Relaxed structures: SnSb2Te4 on MoSeTe

In the stack, the two sheets are strained by up to about 3% to share a cell.

The stack (Mo7Sb8Se7Sn4Te23), relaxed in r2SCAN+rVV10:
49
Lattice="8.8527 0 0 -4.4263 7.6666 0 0 0 32.3165" pbc="T T F"
Se 3.793 0.725 6.968
Se 0.625 1.823 6.973
Se 6.329 2.915 6.969
Se 3.162 4.022 6.966
Se 0 5.111 6.974
Se -3.161 6.214 6.973
Se 2.535 7.302 6.975
Mo 0.001 0.001 8.616
Mo 5.691 1.09 8.603
Mo 2.526 2.191 8.594
Mo -0.631 3.287 8.609
Mo 5.066 4.382 8.596
Mo 1.896 5.481 8.606
Mo -1.265 6.569 8.607
Te 3.784 0.735 10.482
Te 0.637 1.834 10.498
Te 6.32 2.913 10.486
Te 3.171 4.016 10.471
Te 0.003 5.113 10.501
Te -3.159 6.199 10.499
Te 2.527 7.301 10.504
Te 0.303 0.166 14.322
Te 4.76 0.161 14.334
Te -1.9 4.019 14.33
Te 2.5 3.999 14.347
Sb -1.907 6.553 15.949
Sb 0.313 2.726 15.955
Sb 4.74 2.726 15.957
Sb 2.52 6.568 15.957
Te 6.94 1.445 17.912
Te 2.521 1.452 17.907
Te 0.305 5.28 17.909
Te 4.745 5.278 17.908
Sn 0.311 0.17 19.792
Sn 4.739 0.171 19.788
Sn -1.905 4.006 19.787
Sn 2.522 4.001 19.79
Te 0.312 2.725 21.658
Te 4.735 2.725 21.659
Te -1.905 6.559 21.658
Te 2.523 6.559 21.658
Sb 2.523 1.449 23.621
Sb 6.948 1.447 23.623
Sb 0.31 5.281 23.623
Sb 4.737 5.281 23.622
Te 0.309 0.17 25.234
Te 4.736 0.17 25.234
Te -1.903 4.002 25.234
Te 2.523 4.004 25.234
